Relaxed structures from a DFT study of SiH3(NMe2) adsorbed on bare InP(110)

They can include metastable forms and reference structures, such as a clean host or a free molecule. Learned potentials proposed many of the starting structures, and made any amorphous part.

A slab (C2H9In30NP30Si), relaxed in r2SCAN+rVV10 with the first 24 atoms held:
73
Lattice="12.4857 0 0 0 11.7716 0 0 0 30" pbc="T T F"
P 2.082 1.655 5
P 6.243 1.657 5.001
P 10.404 1.655 5
P 2.081 7.543 5.002
P 6.243 7.545 5.001
P 10.405 7.543 5.002
In 0 0.414 5.651
In 4.163 0.413 5.651
In 8.323 0.413 5.651
In 0 6.3 5.651
In 4.162 6.301 5.651
In 8.323 6.301 5.651
In 2.083 2.927 7.23
In 6.243 2.928 7.231
In 10.403 2.927 7.23
In 2.08 8.813 7.234
In 6.243 8.815 7.232
In 10.406 8.813 7.234
P 0 4.403 7.308
P 4.162 4.407 7.311
P 8.323 4.407 7.311
P 0 10.293 7.313
P 4.161 10.292 7.313
P 8.325 10.292 7.313
In 0.001 0.033 9.377
In 4.157 0.035 9.373
In 8.333 0.031 9.372
P 2.08 1.533 9.398
P 6.248 1.523 9.397
P 10.405 1.536 9.406
In 4.167 5.874 9.402
In 8.321 5.862 9.435
In 12.48 5.872 9.398
P 2.08 7.361 9.375
P 6.245 7.37 9.37
P 10.401 7.366 9.376
P 0.007 10.268 11.411
P 4.155 10.267 11.401
P 8.333 10.264 11.404
P 4.177 4.406 11.508
P 12.473 4.411 11.506
In 2.082 8.793 11.509
In 6.249 8.803 11.499
In 10.409 8.79 11.513
In 2.08 2.943 11.566
In 6.27 2.932 11.56
In 10.369 2.949 11.579
P 8.316 4.476 11.585
In 4.086 0.332 13.092
In 8.352 0.327 13.096
In 0.017 0.357 13.084
In 0.006 6.341 13.136
In 4.192 6.342 13.132
In 8.342 6.287 13.443
P 6.214 1.493 13.719
P 6.225 7.654 13.749
P 2.064 1.625 13.781
P 10.424 1.569 13.763
P 2.097 7.569 13.768
P 10.454 7.64 13.774
H 8.286 3.126 14.26
H 6.086 4.358 14.691
Si 7.332 3.736 15.197
H 10.148 4.201 15.23
N 8.318 5.209 15.564
C 9.694 4.865 15.968
H 10.294 5.774 16.051
H 6.688 6.345 16.282
H 7.144 2.999 16.471
C 7.718 6.116 16.556
H 8.277 7.054 16.597
H 9.695 4.354 16.938
H 7.732 5.655 17.551

A slab (C2H9In30NP30Si), relaxed in r2SCAN+rVV10 with the first 24 atoms held:
73
Lattice="12.4857 0 0 0 11.7716 0 0 0 30" pbc="T T F"
P 2.082 1.655 5
P 6.243 1.657 5.001
P 10.404 1.655 5
P 2.081 7.543 5.002
P 6.243 7.545 5.001
P 10.405 7.543 5.002
In 0 0.414 5.651
In 4.163 0.413 5.651
In 8.323 0.413 5.651
In 0 6.3 5.651
In 4.162 6.301 5.651
In 8.323 6.301 5.651
In 2.083 2.927 7.23
In 6.243 2.928 7.231
In 10.403 2.927 7.23
In 2.08 8.813 7.234
In 6.243 8.815 7.232
In 10.406 8.813 7.234
P 0 4.403 7.308
P 4.162 4.407 7.311
P 8.323 4.407 7.311
P 0 10.293 7.313
P 4.161 10.292 7.313
P 8.325 10.292 7.313
In 0.009 0.032 9.372
In 4.162 0.032 9.377
In 8.318 0.035 9.373
P 2.081 1.536 9.406
P 6.241 1.533 9.398
P 10.409 1.523 9.397
In 4.156 5.875 9.4
In 8.328 5.874 9.402
In 12.482 5.859 9.433
P 2.075 7.366 9.376
P 6.242 7.363 9.374
P 10.407 7.368 9.371
P 0.008 10.264 11.404
P 4.168 10.267 11.411
P 8.316 10.267 11.401
P 4.149 4.412 11.507
P 8.337 4.406 11.508
In 2.083 8.789 11.513
In 6.243 8.793 11.509
In 10.411 8.802 11.499
In 2.045 2.949 11.579
In 6.24 2.943 11.567
In 10.431 2.932 11.56
P 12.477 4.476 11.584
In 0.026 0.327 13.096
In 8.246 0.331 13.092
In 4.178 0.356 13.084
In 4.167 6.341 13.137
In 8.353 6.342 13.132
In 0.016 6.286 13.441
P 10.374 1.493 13.718
P 10.386 7.654 13.749
P 2.099 1.569 13.763
P 6.225 1.624 13.781
P 2.128 7.64 13.774
P 6.258 7.569 13.768
H 12.446 3.125 14.257
H 10.246 4.358 14.688
Si 11.491 3.734 15.194
H 1.823 4.202 15.221
N 12.477 5.207 15.56
C 1.368 4.862 15.963
H 1.967 5.77 16.053
H 10.848 6.341 16.282
H 11.303 2.998 16.468
C 11.878 6.112 16.555
H 12.438 7.05 16.597
H 1.369 4.344 16.93
H 11.894 5.649 17.548

A slab (C2H9In30NP30Si), relaxed in r2SCAN+rVV10 with the first 24 atoms held:
73
Lattice="12.4857 0 0 0 11.7716 0 0 0 30" pbc="T T F"
P 2.082 1.655 5
P 6.243 1.657 5.001
P 10.404 1.655 5
P 2.081 7.543 5.002
P 6.243 7.545 5.001
P 10.405 7.543 5.002
In 0 0.414 5.651
In 4.163 0.413 5.651
In 8.323 0.413 5.651
In 0 6.3 5.651
In 4.162 6.301 5.651
In 8.323 6.301 5.651
In 2.083 2.927 7.23
In 6.243 2.928 7.231
In 10.403 2.927 7.23
In 2.08 8.813 7.234
In 6.243 8.815 7.232
In 10.406 8.813 7.234
P 0 4.403 7.308
P 4.162 4.407 7.311
P 8.323 4.407 7.311
P 0 10.293 7.313
P 4.161 10.292 7.313
P 8.325 10.292 7.313
P 2.082 1.484 9.375
P 6.234 1.483 9.371
P 10.398 1.487 9.378
In 0.005 5.911 9.374
In 4.16 5.913 9.375
In 8.33 5.92 9.375
P 2.085 7.415 9.402
P 6.241 7.411 9.398
P 10.412 7.412 9.395
In 4.157 11.746 9.44
In -0.001 11.767 9.399
In 8.316 11.765 9.397
P 0.001 4.373 11.409
P 4.162 4.383 11.415
P 8.328 4.407 11.422
In 2.092 2.901 11.517
In 6.249 2.927 11.492
In 10.4 2.924 11.512
P 0.005 10.293 11.498
P 8.311 10.294 11.497
In 2.096 8.818 11.58
In 6.212 8.824 11.563
In 10.4 8.823 11.561
P 4.157 10.34 11.586
In 0.017 0.445 13.13
In 8.339 0.46 13.111
In 4.139 6.238 13.095
In 12.429 6.232 13.08
In 8.313 6.269 13.101
In 4.212 0.385 13.408
P 6.303 1.765 13.74
P 2.032 7.429 13.749
P 2.076 1.714 13.765
P 10.421 1.687 13.766
P 6.219 7.479 13.763
P 10.387 7.51 13.774
H 3.955 9.231 14.797
H 6.133 10.18 15.122
H 2.49 10.145 15.186
C 3.503 9.915 15.515
N 4.311 11.151 15.586
C 5.714 10.808 15.913
H 6.307 11.718 16.003
H 3.455 9.404 16.485
H 4.291 1.836 16.583
H 2.19 0.553 16.666
Si 3.659 0.519 16.796
H 5.764 10.247 16.853
H 4.035 11.745 18.127

A slab (C2H9In30NP30Si), relaxed in r2SCAN+rVV10 with the first 24 atoms held:
73
Lattice="12.4857 0 0 0 11.7716 0 0 0 30" pbc="T T F"
P 2.082 1.655 5
P 6.243 1.657 5.001
P 10.404 1.655 5
P 2.081 7.543 5.002
P 6.243 7.545 5.001
P 10.405 7.543 5.002
In 0 0.414 5.651
In 4.163 0.413 5.651
In 8.323 0.413 5.651
In 0 6.3 5.651
In 4.162 6.301 5.651
In 8.323 6.301 5.651
In 2.083 2.927 7.23
In 6.243 2.928 7.231
In 10.403 2.927 7.23
In 2.08 8.813 7.234
In 6.243 8.815 7.232
In 10.406 8.813 7.234
P 0 4.403 7.308
P 4.162 4.407 7.311
P 8.323 4.407 7.311
P 0 10.293 7.313
P 4.161 10.292 7.313
P 8.325 10.292 7.313
In -0.001 0.01 9.393
In 4.159 0.016 9.389
In 8.323 0.012 9.392
P 2.077 1.511 9.392
P 6.242 1.509 9.385
P 10.405 1.509 9.392
In 0.001 5.889 9.391
In 4.158 5.896 9.389
In 8.328 5.898 9.386
P 2.077 7.393 9.392
P 6.243 7.389 9.385
P 10.409 7.395 9.393
In 6.238 2.922 11.543
P 0.007 4.404 11.476
P 4.155 4.398 11.461
P 8.324 4.4 11.456
In 2.084 8.821 11.543
In 6.234 8.82 11.531
In 10.4 8.822 11.547
P 4.16 10.298 11.453
P 8.318 10.296 11.473
P 12.484 10.295 11.476
In 2.084 2.907 11.565
In 10.409 2.928 11.55
In 0.005 0.417 13.142
In 8.318 0.413 13.144
In 4.141 6.289 13.115
In 8.327 6.293 13.107
In 12.48 6.307 13.127
In 4.17 0.332 13.222
P 6.233 7.519 13.748
P 2.089 1.642 13.794
P 6.24 1.671 13.761
P 10.404 1.657 13.783
P 2.078 7.55 13.782
P 10.394 7.545 13.781
H 4.446 10.704 14.834
H 8.226 10.74 15.321
H 7.386 9.234 15.723
C 7.679 10.205 16.124
Si 4.934 10.469 16.271
H 4.766 9.01 16.439
H 7.444 1.089 16.491
N 6.534 10.955 16.581
H 8.401 10.056 16.934
H 4.027 11.282 17.109
C 6.885 0.456 17.189
H 5.989 1 17.486
H 7.505 0.291 18.077
